Relaxed structures: P63/mmc NbSe2(0001) on P42/nmc ZrO2(001)

6 cells of NbSe2(0001) on 5 of ZrO2(001), with [11-20] along [100]; the film is strained by +3.7% and −0.2% in the plane and −1.0% along its normal. The learned potential PET-MAD placed the film on the substrate, for up to three pairs of terminations. DFT then relaxed up to 6 Å on each side of the interface, with the rest of the substrate held and the rest of the film rigid, and the same atoms of each slab alone.

The interface (12 Nb, 70 O, 24 Se and 35 Zr atoms), relaxed in r2SCAN+rVV10:
141
Lattice="3.5958 0 0 0 17.9792 0 0 0 43.2" pbc="T T F"
O 1.779 0.008 6.745
O 1.779 3.603 6.745
O 1.779 7.199 6.745
O 1.779 10.795 6.745
O 1.779 14.391 6.745
Zr 1.781 1.804 7.693
Zr 1.781 5.4 7.693
Zr 1.781 8.995 7.693
Zr 1.781 12.591 7.693
Zr 1.781 16.187 7.693
O 3.58 1.808 8.63
O 3.58 5.404 8.63
O 3.58 9 8.63
O 3.58 12.596 8.63
O 3.58 16.191 8.63
O 1.781 0.009 9.363
O 1.781 3.605 9.363
O 1.781 7.201 9.363
O 1.781 10.796 9.363
O 1.781 14.392 9.363
Zr 3.577 0.001 10.333
Zr 3.577 3.597 10.333
Zr 3.577 7.193 10.333
Zr 3.577 10.789 10.333
Zr 3.577 14.385 10.333
O 3.589 1.799 11.338
O 3.589 5.395 11.338
O 3.589 8.991 11.338
O 3.589 12.587 11.338
O 3.589 16.183 11.338
O 1.796 0 11.943
O 1.796 3.596 11.943
O 1.796 7.192 11.943
O 1.796 10.788 11.943
O 1.796 14.384 11.943
Zr 1.798 1.798 12.952
Zr 1.798 5.394 12.952
Zr 1.798 8.99 12.952
Zr 1.798 12.585 12.952
Zr 1.798 16.181 12.952
O 0 1.798 13.993
O 0 5.394 13.993
O 0 8.99 13.993
O 0 12.585 13.993
O 0 16.181 13.993
O 1.798 0 14.512
O 1.798 3.596 14.512
O 1.798 7.192 14.512
O 1.798 10.787 14.512
O 1.798 14.383 14.512
Zr 0 0 15.553
Zr 0 3.596 15.553
Zr 0 7.192 15.553
Zr 0 10.787 15.553
Zr 0 14.383 15.553
O 0 1.798 16.594
O 0 5.394 16.594
O 0 8.99 16.594
O 0 12.585 16.594
O 0 16.181 16.594
O 1.798 0 17.112
O 1.798 3.596 17.112
O 1.798 7.192 17.112
O 1.798 10.787 17.112
O 1.798 14.383 17.112
Zr 1.798 1.798 18.153
Zr 1.798 5.394 18.153
Zr 1.798 8.99 18.153
Zr 1.798 12.585 18.153
Zr 1.798 16.181 18.153
O 0.003 1.799 19.169
O 3.592 5.407 19.165
O 3.592 8.984 19.166
O 0.003 12.594 19.169
O 3.591 16.188 19.164
O 1.766 10.788 19.747
O 1.776 -0.001 19.762
O 1.768 3.606 19.75
O 1.784 7.197 19.792
O 1.775 14.396 19.757
Zr 3.595 0.006 20.755
Zr 3.582 3.591 20.753
Zr 0.014 7.199 20.77
Zr 3.58 10.804 20.751
Zr 3.594 14.385 20.752
O 3.194 1.793 21.688
O 3.364 5.389 21.711
O 3.363 9.008 21.713
O 3.191 12.6 21.686
O 3.388 16.185 21.707
O 1.426 3.583 22.513
O 1.429 10.813 22.505
O 1.411 14.385 22.547
O 1.316 7.201 22.629
O 1.414 17.977 22.56
Zr 1.831 1.8 23.429
Zr 1.84 12.591 23.431
Zr 1.095 5.362 23.476
Zr 1.101 9.042 23.476
Zr 1.067 16.176 23.477
O 0.007 1.835 24.349
O 2.924 5.348 24.382
O 2.933 9.08 24.385
O 0.013 12.546 24.352
O 2.884 16.145 24.382
Se 2.389 7.329 27.023
Se 0.621 10.377 27.03
Se 2.373 13.428 27.041
Se 2.37 1.364 27.139
Se 0.619 4.326 27.089
Se 0.625 16.385 27.168
Nb 2.4 5.347 28.713
Nb 0.601 8.328 28.652
Nb 2.404 11.418 28.662
Nb 0.587 14.292 28.74
Nb 0.591 2.345 28.78
Nb 2.404 17.374 28.809
Se 2.397 7.389 30.313
Se 0.605 10.363 30.271
Se 2.385 1.395 30.434
Se 0.605 4.399 30.37
Se 2.384 13.348 30.38
Se 0.605 16.326 30.4
Se 0.593 0.395 33.378
Se 2.391 3.391 33.378
Se 0.593 6.388 33.378
Se 2.391 9.384 33.378
Se 0.593 12.381 33.378
Se 2.391 15.377 33.378
Nb 0.593 2.41 35.003
Nb 2.391 5.406 35.003
Nb 0.593 8.403 35.003
Nb 2.391 11.399 35.003
Nb 0.593 14.396 35.003
Nb 2.391 17.392 35.003
Se 0.592 0.396 36.648
Se 2.39 3.392 36.648
Se 0.592 6.389 36.648
Se 2.39 9.385 36.648
Se 0.592 12.382 36.648
Se 2.39 15.378 36.648

The strained slab of P63/mmc NbSe2(0001) alone (12 Nb and 24 Se atoms), relaxed in r2SCAN+rVV10:
36
Lattice="3.5958 0 0 0 17.9792 0 0 0 23.04" pbc="T T F"
Se 0.591 4.338 6.638
Se 0.591 10.331 6.64
Se 0.591 16.324 6.639
Se 2.389 1.319 6.691
Se 2.389 7.312 6.691
Se 2.389 13.306 6.69
Nb 0.591 2.366 8.315
Nb 2.389 5.253 8.315
Nb 0.591 8.36 8.315
Nb 2.389 11.251 8.316
Nb 0.591 14.352 8.315
Nb 2.389 17.241 8.316
Se 2.389 1.319 9.922
Se 2.389 7.31 9.922
Se 2.389 13.305 9.924
Se 0.591 4.339 9.974
Se 0.591 10.332 9.973
Se 0.591 16.325 9.973
Se 0.594 0.368 12.981
Se 2.392 3.365 12.981
Se 0.594 6.361 12.981
Se 2.392 9.358 12.981
Se 0.594 12.355 12.981
Se 2.392 15.351 12.981
Nb 0.594 2.384 14.605
Nb 2.392 5.38 14.605
Nb 0.594 8.377 14.605
Nb 2.392 11.373 14.605
Nb 0.594 14.37 14.605
Nb 2.392 17.366 14.605
Se 0.593 0.369 16.25
Se 2.391 3.366 16.25
Se 0.593 6.362 16.25
Se 2.391 9.359 16.25
Se 0.593 12.355 16.25
Se 2.391 15.352 16.25
